Relaxed structures: amorphous SiO2/HfO2 with an oxide layer of 75% Pa and 25% Sc

Each slab has the added oxide between SiO2 below and HfO2 above. Learned potentials melted, quenched and relaxed it. DFT then relaxed only its middle, for up to 12 steps.

A slab (Hf24O114Pa6Sc2Si24), relaxed in r2SCAN:
170
Lattice="10.5 0 0 0 10.5 0 0 0 29" pbc="T T F"
O 2.104 0.169 5.116
O 1.002 2.716 5.053
O 2.278 7.878 5.075
O 9.487 4.816 5.17
O 1.642 5.239 5.182
O 3.65 2.209 5.318
O 10.461 9.365 5.378
Si 0.465 4.179 5.595
Si 2.14 1.703 5.668
Si 1.547 9.244 5.657
O 7.857 9.764 5.724
O 6.905 5.936 5.818
O 4.192 6.049 5.76
Si 2.596 6.413 5.78
O 9.032 7.354 5.761
O 5.622 3.816 5.917
Si 8.516 5.862 6.031
O 6.033 1.217 6.09
Si 9.152 8.893 6.189
Si 4.952 2.414 6.266
Si 5.515 5.344 6.433
Si 6.982 0.121 6.792
O 0.287 3.91 7.185
O 2.01 1.713 7.304
O 2.138 6.531 7.335
O 1.738 9.137 7.26
O 8.753 5.523 7.595
O 6.092 9.52 7.622
O 8.085 0.843 7.776
O 4.447 2.524 7.816
O 9.304 9.105 7.825
O 5.449 5.414 8.069
O 3.814 0.083 8.184
Si 2.284 7.912 8.157
Si 3.244 1.565 8.346
Si 9.769 4.477 8.286
O 3.886 8.082 8.406
Si 4.805 9.402 8.593
Si 8.942 10.368 8.767
O 8.695 3.389 8.921
O 10.293 0.41 9.539
O 0.154 4.923 9.54
O 1.444 7.731 9.506
Si 5.65 5.542 9.687
O 2.959 1.871 9.92
O 5.393 9.581 10.036
O 7.961 10.062 10.015
O 6.232 4.032 10.064
Si 7.75 3.517 10.233
O 4.218 6.048 10.328
O 6.691 6.489 10.477
O 7.637 2.064 10.921
Si 0.137 0.076 11.101
Si 10.246 4.904 11.115
Si 1.117 7.602 11.088
O 8.576 4.616 11.195
Si 7.77 0.515 11.313
O 0.47 9.049 11.412
Si 2.879 1.406 11.487
O 0.052 6.451 11.503
Si 5.141 9.733 11.599
O 3.777 0.073 11.747
O 1.296 1.006 11.717
Si 4.045 6.861 11.751
O 2.508 7.343 11.859
O 9.28 0.366 12.035
O 0.384 3.766 12.007
O 4.97 8.212 12.114
O 6.494 10.481 12.166
O 8.175 8.086 12.352
O 3.325 2.471 12.603
Pa 7.28 6.332 12.66
O 4.649 5.908 12.868
O 8.313 1.986 13.899
Pa 10.141 2.772 13.906
O 0.253 7.969 13.884
O 9.122 4.806 14.032
O 6.607 5.056 14.062
Pa 9.12 9.172 14.127
Si 3.192 2.384 14.27
O 1.618 2.754 14.545
O 7.755 7.285 14.696
O 3.496 0.884 14.754
Sc 4.431 5.39 14.803
O 4.14 3.428 15.048
O 10.013 0.382 15.193
O 2.752 6.353 15.201
O 7.508 9.916 15.347
Hf 1.139 7.319 15.552
O 4.896 8.959 15.665
Sc 7.993 1.458 15.897
Pa 8.129 5.041 15.873
O 1.78 9.288 15.947
O 9.614 3.027 15.994
O 6.898 3.165 16.064
O 10.251 5.989 16.182
O 5.656 6.341 16.162
Hf 6.621 8.206 16.2
O 9.684 8.538 16.163
Hf 3.531 10.132 16.301
Pa 0.03 9.957 17.327
O 3.837 1.283 17.505
O 8.033 6.962 17.467
O 6.604 1.094 17.648
O 9.13 1.148 17.681
O 1.236 1.222 17.747
Pa 5.276 2.804 17.691
O 3.989 4.585 17.77
O 1.05 7.74 17.814
O 9.097 4.479 17.92
O 1.128 4.503 18.023
O 6.542 4.629 17.991
Hf 10.369 2.819 18.146
O 5.945 8.161 18.126
Hf 5.259 6.227 18.201
Hf 10.316 6.132 18.273
O 3.234 9.557 18.395
O 8.964 9.438 18.851
Hf 7.744 0.918 19.333
Hf 2.582 1.061 19.292
O 3.606 6.514 19.305
Hf 2.607 4.516 19.369
Hf 7.633 7.985 19.364
Hf 2.306 8.087 19.412
O 3.744 2.762 19.506
Hf 7.846 4.471 19.526
O 9.017 2.706 19.649
O 1.24 2.706 19.826
O 6.485 2.697 19.764
O 8.957 6.291 19.759
O 1.179 6.243 19.902
O 6.396 6.216 19.911
O 1.233 9.847 19.871
O 6.657 9.808 19.959
O 2.393 1.018 21.531
O 7.64 1.014 21.519
O 2.396 4.516 21.538
O 7.643 4.521 21.522
O 2.393 8.011 21.531
O 7.641 8.012 21.526
O 5.113 1.006 21.72
O 10.368 1.016 21.721
O 5.118 4.509 21.728
O 10.369 4.513 21.725
O 5.116 8.007 21.726
O 10.367 8.014 21.719
Hf 0.986 2.764 22.02
Hf 6.229 2.758 22.003
Hf 0.987 6.264 22.016
Hf 6.235 6.259 22.014
Hf 0.984 9.764 22.011
Hf 6.23 9.759 22.009
Hf 3.649 1.006 23.116
Hf 8.896 1.013 23.105
Hf 3.652 4.506 23.121
Hf 8.896 4.513 23.108
Hf 3.648 8.005 23.117
Hf 8.899 8.013 23.108
O 2.357 2.758 23.495
O 4.8 2.753 23.538
O 7.604 2.765 23.471
O 10.044 2.762 23.541
O 2.357 6.265 23.493
O 4.8 6.255 23.544
O 7.606 6.264 23.487
O 10.046 6.265 23.535
O 2.357 9.763 23.483
O 4.8 9.755 23.541
O 7.605 9.769 23.477
O 10.046 9.763 23.534

A slab (Hf24O114Pa6Sc2Si24), relaxed in r2SCAN:
170
Lattice="10.5 0 0 0 10.5 0 0 0 30" pbc="T T F"
O 3.56 4.599 5.413
O 1.228 3.155 5.616
O 5.62 2.829 5.74
O 6.222 5.467 5.667
O 1.014 5.761 5.766
O 0.452 0.403 6.011
O 6.392 0.08 6.124
Si 5.069 4.354 6.06
Si 2.032 4.522 6.065
O 8.871 6.285 6.081
O 6.923 8.059 6.189
O 0.21 8.219 6.271
Si 7.275 6.494 6.422
Si 0.953 1.858 6.577
Si 10.4 6.647 6.567
Si 6.131 1.59 6.691
Si 10.399 9.663 6.944
Si 7.186 9.444 7.003
O 8.786 9.761 7.114
O 2.431 1.623 7.187
O 7.603 1.926 7.251
O 10.278 2.245 7.631
O 4.848 4.446 7.667
O 2.263 4.556 7.677
O 5.017 1.381 7.845
O 8.531 4.134 8.007
O 7.056 6.276 8.014
Si 8.781 2.547 8.138
O 0.083 6.417 8.178
Si 3.51 1.493 8.379
O 0.661 9.747 8.389
O 6.623 9.384 8.538
Si 3.548 4.322 8.636
Si 7.683 5.137 8.945
O 3.064 0.186 9.188
O 3.448 2.837 9.283
O 2.042 7.965 9.488
Si 1.828 9.618 9.506
Si 0.75 6.903 9.582
O 8.882 2.313 9.715
O 6.474 4.374 9.724
O 3.919 5.224 9.915
Si 6.855 9.534 10.117
O 8.506 5.791 10.186
O 1.096 5.483 10.298
O 7.852 0.205 10.514
O 10.145 7.722 10.451
Si 5.355 4.978 10.728
O 7.531 8.203 10.686
O 5.403 9.917 10.742
Si 8.714 7.164 11.022
O 1.357 9.966 11.015
Si 8.597 1.502 11.064
O 5.598 6.483 11.255
O 9.949 1.044 11.813
Si 1.542 5.147 11.823
O 2.306 3.738 12.017
O 5.242 3.985 11.986
O 7.746 2.397 12.09
Si 4.859 10.425 12.192
Si 0.578 0.016 12.314
O 2.359 6.478 12.262
Hf 4.129 7.266 12.291
O 4.183 1.385 12.386
O 8.828 7.049 12.629
O 3.956 9.201 12.689
O 0.284 5.016 12.857
O 6.276 0.169 13.046
O 1.587 0.841 13.298
O 10.483 9.457 13.42
Hf 2.786 2.535 13.494
Pa 6.17 2.743 13.452
O 4.495 6.47 13.958
Hf 9.353 7.911 14.308
O 4.42 2.926 14.544
Si 0.575 5.056 14.458
O 7.133 4.082 14.608
O 7.675 8.994 14.578
Si 6.628 10.205 14.59
O 2.14 4.586 14.761
O 0.592 6.634 14.94
O 5.131 9.9 15.119
O 7.123 1.078 15.316
O 10.081 4.101 15.253
Sc 3.209 6.454 15.323
O 1.942 2.04 15.43
Pa 1.015 0.083 15.61
O 2.808 8.595 15.649
O 8.588 6.752 15.906
O 10.408 8.825 16.009
Sc 8.302 4.496 16.058
O 5.122 7.558 16.206
Si 4.318 8.982 16.169
O 9.899 0.794 16.831
O 3.531 5.301 17.014
Pa 2.203 3.542 17.115
Hf 6.936 7.399 17.089
O 0.669 5.297 17.409
O 7.385 9.334 17.407
O 1.879 0.287 17.466
O 7.082 5.384 17.494
Pa 0.197 7.227 17.502
Pa 7.637 0.957 17.616
O 4.351 9.741 17.56
O 8.131 3.108 17.663
O 3.603 2.391 17.993
O 0.865 2.617 18.543
O 2.234 7.334 18.549
O 8.797 6.864 18.622
O 5.592 7.196 18.722
Hf 3.594 0.457 18.916
Hf 0.246 0.632 18.923
O 5.75 1.227 18.928
Hf 3.916 5.884 18.945
O 10.281 8.957 18.859
O 8.782 0.75 19.237
O 2.533 4.457 19.445
Pa 7.855 4.715 19.395
O 5.377 4.568 19.494
O 1.832 10.203 19.842
O 9.876 4.507 20.042
Hf 5.322 2.723 20.19
O 4.096 9.411 20.214
Hf 8.95 8.095 20.288
Hf 2.138 8.307 20.335
O 7.288 3.025 20.433
Hf 1.008 3.482 20.39
Hf 5.699 8.303 20.373
O 7.366 9.285 20.352
O 3.728 1.66 20.74
O 0.352 1.632 20.774
O 7.396 6.674 20.789
O 3.758 6.904 20.752
O 0.347 7.282 20.795
O 2.022 2.873 22.43
O 5.524 2.876 22.427
O 9.016 2.879 22.431
O 2.038 8.122 22.423
O 5.531 8.126 22.423
O 9.024 8.127 22.43
O 2.027 0.347 22.619
O 9.029 0.349 22.622
O 5.531 0.35 22.618
O 2.03 5.595 22.623
O 5.53 5.597 22.625
O 9.03 5.601 22.633
Hf 0.278 1.463 22.913
Hf 3.778 1.464 22.908
Hf 7.278 1.468 22.91
Hf 0.282 6.71 22.913
Hf 3.782 6.713 22.91
Hf 7.278 6.716 22.915
Hf 2.028 4.127 24.015
Hf 5.527 4.127 24.015
Hf 9.026 4.128 24.02
Hf 2.032 9.375 24.008
Hf 5.531 9.378 24.008
Hf 9.029 9.38 24.013
O 0.28 0.022 24.439
O 3.779 0.026 24.433
O 7.281 0.028 24.436
O 0.272 2.831 24.386
O 3.777 2.833 24.383
O 7.271 2.835 24.388
O 0.282 5.273 24.445
O 3.776 5.276 24.441
O 7.277 5.278 24.445
O 0.287 8.081 24.38
O 3.786 8.084 24.381
O 7.276 8.086 24.387

A slab (Hf24O114Pa6Sc2Si24), relaxed in r2SCAN:
170
Lattice="10.5 0 0 0 10.5 0 0 0 29" pbc="T T F"
O 8.038 7.598 5.003
O 9.515 9.741 5.026
O 1.297 8.131 5.089
O 1.614 5.299 5.206
O 1.598 0.231 5.253
O 8.597 4.931 5.389
O 2.584 2.646 5.503
O 6.602 9.758 5.482
Si 8.099 9.102 5.633
Si 0.568 9.525 5.586
Si 1.216 6.733 5.93
O 4.185 0.449 5.964
O 0.085 3.268 6.001
Si 1.607 3.85 6.011
Si 8.619 6.443 5.967
Si 2.69 1.112 6.086
O 10.165 6.702 6.369
Si 9.147 3.828 6.465
O 7.977 2.748 6.63
Si 5.559 10.349 6.622
O 8.351 9.051 7.245
O 0.426 9.484 7.213
O 7.773 6.522 7.34
O 2.138 6.81 7.265
O 6.371 1.012 7.369
O 2.039 4.202 7.529
O 2.243 1.185 7.655
O 9.152 0.88 7.83
Si 7.746 1.691 7.826
O 5.19 9.317 7.854
O 9.245 4.48 7.973
Si 9.56 9.828 8.001
Si 2.451 5.575 8.277
Si 8.066 5.465 8.521
O 4.051 5.562 8.523
O 6.657 4.666 8.6
Si 2.452 1.034 9.233
O 7.696 2.274 9.323
Si 4.978 9.657 9.415
O 3.752 0.154 9.477
Si 5.275 4.94 9.45
O 9.439 9.323 9.529
O 1.59 5.631 9.632
O 8.467 6.254 9.831
O 1.197 0.322 9.95
O 2.721 2.409 10.019
O 4.554 8.312 10.14
O 4.946 3.554 10.207
O 6.191 10.316 10.294
O 5.384 5.982 10.719
Si 8.374 2.428 10.788
O 0.252 7.474 10.848
O 9.788 1.685 10.965
Si 1.447 6.375 11.041
Si 9.695 8.716 10.983
Si 3.877 2.746 11.123
O 8.633 3.946 11.207
Si 4.459 7.196 11.256
Si 0.504 0.72 11.378
O 2.868 6.942 11.461
Hf 9.172 5.752 11.598
Si 6.11 0.694 11.671
O 4.659 1.42 11.77
O 7.277 1.785 11.795
O 8.434 8.091 11.774
O 10.354 9.824 11.969
O 0.69 5.428 12.13
O 3.223 3.369 12.428
O 1.521 1.218 12.489
O 4.995 7.69 12.72
O 6.4 10.234 12.968
O 8.265 6.011 13.259
Hf 7.305 7.888 13.515
O 3.469 5.773 13.843
Pa 2.893 1.862 14.088
O 0.856 7.637 14.146
Si 4.622 6.821 14.16
O 3.663 10.408 14.305
O 8.558 0.121 14.408
O 6.157 6.403 14.388
Si 6.947 0.098 14.532
Pa 1.409 5.691 14.555
O 1.505 3.463 14.861
O 8.727 7.883 14.909
O 4.259 3.091 15.043
Pa 10.372 9.438 15.045
O 0.58 1.032 15.127
O 6.567 9.107 15.113
Sc 8.044 5.61 15.31
O 4.085 7.757 15.349
O 6.24 1.181 15.447
O 7.22 3.844 15.354
O 9.961 4.854 15.514
Pa 10.463 2.773 16.209
O 1.588 9.211 16.334
Pa 3.828 9.617 16.282
O 2.074 5.851 16.439
O 2.992 1.115 16.459
Pa 5.739 3.128 16.542
O 7.146 6.706 16.75
O 9.504 9.445 16.971
Hf 7.553 8.727 17.167
O 4.719 4.992 17.425
O 9.148 2.059 17.487
O 5.649 9.474 17.497
O 1.426 3.284 17.85
O 7.156 4.127 18.047
O 3.024 7.976 18.084
O 4.854 2.057 18.248
Hf 3.061 5.94 18.166
O 0.862 0.531 18.376
O 0.227 7.155 18.364
Hf 1.046 8.875 18.433
Hf 2.706 1.508 18.493
Hf 6.38 5.999 18.504
O 7.663 10.475 18.467
O 7.645 7.677 18.886
O 3.747 10.36 18.909
Hf 9.457 0.591 19.209
Hf 5.887 0.444 19.263
O 4.683 6.656 19.356
O 9.738 5.013 19.533
Hf 0.862 3.829 19.739
O 9.889 9.223 19.745
Hf 8.186 3.694 19.756
Sc 9.359 7.182 19.809
O 2.105 5.414 19.866
O 9.833 2.409 20.012
Hf 3.956 8.433 19.975
O 7.068 1.99 20.131
O 2.1 2.28 20.21
O 7.227 5.454 20.246
O 2.007 8.921 20.238
O 5.736 9.262 20.287
O 3.31 0.374 21.852
O 8.561 0.373 21.856
O 3.308 3.874 21.854
O 8.56 3.873 21.858
O 3.31 7.373 21.85
O 8.562 7.372 21.856
O 0.782 0.373 22.044
O 6.032 0.374 22.048
O 0.78 3.874 22.048
O 6.03 3.871 22.047
O 0.781 7.374 22.047
O 6.034 7.372 22.047
Hf 1.896 2.125 22.335
Hf 7.148 2.124 22.34
Hf 1.896 5.625 22.334
Hf 7.147 5.622 22.338
Hf 1.897 9.123 22.333
Hf 7.148 9.123 22.337
Hf 4.56 0.372 23.438
Hf 9.813 0.372 23.439
Hf 4.559 3.871 23.438
Hf 9.81 3.873 23.442
Hf 4.561 7.372 23.435
Hf 9.811 7.373 23.44
O 3.265 2.125 23.81
O 8.517 2.125 23.815
O 3.264 5.628 23.809
O 8.515 5.624 23.814
O 3.266 9.126 23.807
O 8.516 9.126 23.813
O 0.458 2.122 23.861
O 5.707 2.122 23.865
O 0.458 5.624 23.863
O 5.705 5.621 23.86
O 0.459 9.123 23.86
O 5.707 9.121 23.86

A slab (Hf24O114Pa6Sc2Si24), relaxed in r2SCAN:
170
Lattice="10.5 0 0 0 10.5 0 0 0 30" pbc="T T F"
O 6.117 7.909 5.516
O 3.55 8.438 5.455
O 0.806 8.001 5.649
O 8.722 7.001 5.687
O 2.307 5.9 5.896
O 5.354 0.035 6.114
Si 2.321 7.546 6.077
Si 4.986 8.916 6.141
O 6.654 5.325 6.157
Si 7.18 6.887 6.247
O 6.625 2.439 6.518
Si 10.06 7.42 6.553
Si 6.469 0.862 7.039
O 7.717 10.283 6.982
O 0.992 3.598 7.09
Si 6.401 3.985 7.099
Si 1.484 5.181 7.144
O 0.138 6.085 7.314
O 9.618 8.591 7.605
O 4.889 4.062 7.669
O 7.299 7.582 7.732
O 2.421 7.739 7.691
O 4.834 8.659 7.747
Si 8.091 9.01 7.97
O 7.447 4.266 8.299
Si 1.266 2.675 8.424
O 2.571 5.163 8.37
O 0.709 1.144 8.537
Si 3.432 8.661 8.542
O 2.777 10.134 8.534
O 2.889 2.609 8.616
O 6.251 1.048 8.663
Si 3.678 4.028 8.736
O 7.996 9.727 9.435
Si 1.45 10.484 9.4
O 0.654 3.615 9.611
O 0.566 9.139 9.613
O 8.362 2.021 9.678
Si 7.858 3.594 9.736
Si 7.379 0.706 9.791
O 0.258 6.39 9.9
O 3.666 8.153 10.06
O 4.183 4.234 10.255
O 8.935 4.577 10.396
Si 0.017 4.859 10.424
Si 0.328 7.854 10.582
O 6.624 3.59 10.748
O 1.866 0.576 10.85
O 6.771 0.571 11.278
Si 5.169 3.687 11.419
Si 3.136 7.729 11.539
O 1.549 7.931 11.619
O 9.545 8.056 11.551
O 4.733 2.149 11.783
O 0.576 4.845 11.928
O 3.502 6.249 11.934
Si 1.261 0.795 12.336
Si 5.831 1.17 12.441
O 0.74 2.297 12.531
O 10.466 10.356 12.496
O 3.687 8.64 12.747
O 5.313 4.488 12.819
Si 9.703 8.987 12.871
Si 1.004 3.79 13.081
O 5.141 0.011 13.34
O 8.194 9.363 13.325
O 2.42 0.398 13.42
O 2.551 3.916 13.444
O 6.648 1.964 13.593
Hf 3.761 5.422 13.697
Si 3.669 9.906 13.712
O 10.475 8.339 14.156
O 0.096 4.241 14.369
O 8.009 6.809 14.532
O 5.266 6.875 14.636
O 2.187 6.605 14.721
Pa 7.131 8.616 14.945
O 10.258 1.486 15.049
Si 6.69 1.696 15.197
Sc 7.28 5.083 15.209
O 3.742 9.619 15.313
O 7.363 0.26 15.553
O 7.618 2.989 15.645
Pa 0.359 6.621 15.554
O 3.932 4.958 15.794
O 5.346 1.664 16.153
Pa 9.877 3.176 16.245
O 9.048 5.12 16.228
O 8.896 8.712 16.286
Pa 10.289 10.269 16.274
Pa 4.469 6.66 16.564
O 1.114 8.445 16.747
Sc 3.732 0.454 16.757
O 1.708 1.149 16.848
O 1.104 5.059 16.767
O 6.315 5.376 16.84
O 6.063 8.276 16.811
O 9.227 1.382 17.314
O 5.289 10.398 18.286
Pa 6.745 1.538 18.484
O 0.227 3.232 18.484
O 5.514 3.276 18.549
O 8.043 3.423 18.543
O 2.808 6.723 18.469
O 0.229 6.733 18.631
O 0.21 10.16 18.555
O 2.795 10.18 18.584
O 2.724 3.209 18.706
O 5.356 6.719 18.659
O 7.895 6.782 18.713
O 7.85 10.125 18.683
Hf 1.403 4.972 18.823
Hf 1.452 1.51 18.889
Hf 6.679 5.029 18.887
Hf 1.374 8.427 18.863
Hf 6.671 8.437 18.855
Hf 4.126 3.24 20.139
Hf 9.332 3.243 20.132
Hf 9.322 6.735 20.149
Hf 9.298 10.22 20.15
Hf 4.107 10.271 20.132
Hf 4.007 6.728 20.182
O 5.253 1.477 20.252
O 10.454 1.475 20.319
O 10.47 4.943 20.324
O 5.224 8.566 20.275
O 5.216 4.984 20.376
O 10.45 8.503 20.374
O 7.929 1.535 20.47
O 2.673 8.433 20.549
O 2.699 1.426 20.575
O 7.945 4.978 20.594
O 2.678 5.061 20.551
O 7.934 8.492 20.608
O 3.823 10.234 22.248
O 3.82 3.244 22.254
O 9.069 3.242 22.252
O 3.82 6.733 22.252
O 9.069 6.739 22.252
O 9.075 10.236 22.252
O 1.29 3.237 22.443
O 6.54 3.239 22.446
O 1.291 6.736 22.443
O 6.541 6.737 22.448
O 6.546 10.235 22.44
O 1.295 10.237 22.45
Hf 2.407 1.488 22.733
Hf 7.658 1.489 22.728
Hf 2.41 4.988 22.735
Hf 7.659 4.988 22.734
Hf 2.41 8.486 22.73
Hf 7.661 8.486 22.734
Hf 5.072 3.237 23.839
Hf 10.321 3.237 23.837
Hf 5.072 6.735 23.84
Hf 10.323 6.736 23.837
Hf 5.075 10.234 23.832
Hf 10.322 10.236 23.839
O 3.775 1.489 24.203
O 9.023 1.491 24.205
O 3.776 4.994 24.213
O 9.027 4.994 24.21
O 3.779 8.487 24.202
O 9.029 8.489 24.209
O 0.966 1.488 24.262
O 6.217 1.484 24.253
O 0.97 4.984 24.26
O 6.22 4.984 24.264
O 0.972 8.484 24.26
O 6.222 8.489 24.261

A slab (Hf24O114Pa6Sc2Si24), relaxed in r2SCAN:
170
Lattice="10.5 0 0 0 10.5 0 0 0 30" pbc="T T F"
O 10.174 3.996 5.48
O 0.719 6.55 5.548
O 10.313 9.225 5.641
O 7.575 3.194 5.782
O 9.475 1.37 5.872
O 2.319 4.42 5.859
O 6.128 1.006 5.958
O 4.923 3.544 6.133
Si 0.816 5 6.113
Si 9.132 2.937 6.189
Si 0.765 8.012 6.252
O 2.261 8.677 6.312
O 4.152 6.164 6.401
Si 10.264 0.127 6.525
Si 6.217 2.586 6.459
O 5.412 8.695 6.535
Si 3.755 4.588 6.632
O 3.888 0.28 6.712
O 1.303 0.606 6.741
Si 5.433 10.312 6.853
Si 2.505 10.096 7.114
Si 4.936 7.294 7.278
O 0.504 5.069 7.711
O 6.242 6.45 7.725
O 9.269 3.171 7.793
O 0.287 7.834 7.796
O 9.679 10.195 7.988
O 6.409 2.52 8.085
O 8.171 8.088 8.146
O 3.454 4.271 8.195
O 6.099 10.469 8.335
Si 9.619 8.668 8.546
Si 9.75 4.507 8.578
O 4.032 7.667 8.582
O 8.523 5.543 8.704
Si 7.463 6.754 8.717
O 2.544 9.824 8.706
Si 6.594 1.3 9.146
Si 3.206 8.644 9.566
O 8.074 1.095 9.699
Si 3.013 4.043 9.716
O 2.018 2.762 9.998
O 10.164 3.984 10.06
O 9.856 8.434 10.102
O 2.161 5.26 10.339
O 7.205 7.094 10.287
O 2.022 7.849 10.33
O 5.735 1.746 10.45
O 4.399 3.994 10.525
Si 0.557 2.822 10.739
O 10.327 1.378 10.83
O 4.202 9.19 10.77
Si 8.785 0.849 11.13
Si 5.464 3.097 11.303
Si 2.231 6.544 11.274
Sc 8.623 7.94 11.451
O 6.755 4.027 11.675
O 3.754 6.8 11.839
O 8.438 9.932 11.778
Si 4.111 8.357 12.162
O 8.155 1.842 12.3
O 0.757 3.272 12.339
O 8.79 5.856 12.475
O 1.261 6.511 12.561
O 4.758 2.554 12.65
Si 7.522 4.888 12.798
O 5.504 8.261 13.029
O 3.025 9.05 13.162
O 9.963 8.231 13.31
O 2.325 1.408 13.548
O 6.424 5.831 13.544
Si 0.986 2.257 13.594
O 10.322 1.133 13.701
Sc 1.453 8.03 13.925
Pa 4.332 1.052 13.995
O 8.329 3.969 13.968
Si 5.52 7.023 14.1
Pa 8.374 1.424 14.323
Pa 10.091 5.33 14.378
O 4.05 6.463 14.563
O 6.366 1.902 14.685
Si 9.238 8.596 14.71
O 8.073 9.715 14.781
O 0.852 3.24 14.915
O 1.049 6.366 15.14
O 8.687 7.098 15.144
O 3.971 2.459 15.496
O 4.783 10.177 15.463
O 5.998 7.613 15.57
O 0.088 9.017 15.554
O 6.205 4.972 16.169
O 9.6 1.68 16.259
O 9.229 5.001 16.468
O 2.647 8.226 16.483
Pa 5.659 3.032 16.686
Hf 7.56 6.382 16.733
Pa 3.861 6.535 16.683
Hf 6.206 9.552 16.699
O 7.131 0.794 16.865
Hf 0.933 2.462 16.924
O 1.889 0.666 17.071
O 7.789 8.414 17.271
Hf 1.068 9.314 17.293
O 1.258 4.403 17.498
O 3.965 4.512 17.521
O 5.635 6.843 17.985
Hf 8.624 1.301 18.082
O 4.776 1.921 18.065
O 7.466 3.183 18.202
O 0.404 7.621 18.296
O 9.701 10.066 18.312
O 5.199 9.873 18.436
O 10.092 2.702 18.461
Hf 9.951 4.796 18.527
O 8.535 6.307 18.549
Hf 3.38 0.696 18.846
O 3.149 6.647 18.818
O 2.293 2.394 18.954
Hf 8.843 8.257 19.024
Hf 2.671 4.334 19.114
O 2.15 9.436 19.134
O 1.02 5.442 19.831
O 7.418 1.071 19.881
Hf 5.185 6.553 19.934
O 7.091 8.408 20
Pa 1.588 7.54 20.113
Hf 7.366 3.415 20.219
O 6.427 5.039 20.242
Hf 6.033 10.064 20.334
O 9.098 4.317 20.356
O 4.37 0.889 20.545
O 3.944 4.945 20.531
O 10.097 8.198 20.631
O 4.391 8.276 20.642
O 2.706 3.003 22.21
O 7.957 3.005 22.215
O 2.698 6.488 22.213
O 7.948 6.489 22.215
O 2.705 9.992 22.212
O 7.957 9.992 22.213
O 5.232 2.998 22.408
O 10.481 2.994 22.405
O 5.224 6.497 22.414
O 10.474 6.491 22.41
O 5.227 9.993 22.409
O 10.481 9.989 22.402
Hf 4.116 1.247 22.697
Hf 9.367 1.241 22.695
Hf 4.111 4.745 22.7
Hf 9.357 4.741 22.701
Hf 4.111 8.244 22.701
Hf 9.362 8.24 22.698
Hf 1.448 2.994 23.793
Hf 6.699 2.997 23.797
Hf 1.443 6.489 23.797
Hf 6.694 6.494 23.801
Hf 1.447 9.989 23.793
Hf 6.697 9.994 23.795
O 0.3 1.239 24.22
O 2.739 1.246 24.161
O 5.55 1.245 24.223
O 7.99 1.246 24.162
O 0.293 4.741 24.227
O 2.735 4.743 24.171
O 5.543 4.745 24.229
O 7.984 4.745 24.176
O 0.296 8.242 24.225
O 2.735 8.242 24.168
O 5.546 8.249 24.23
O 7.987 8.242 24.166
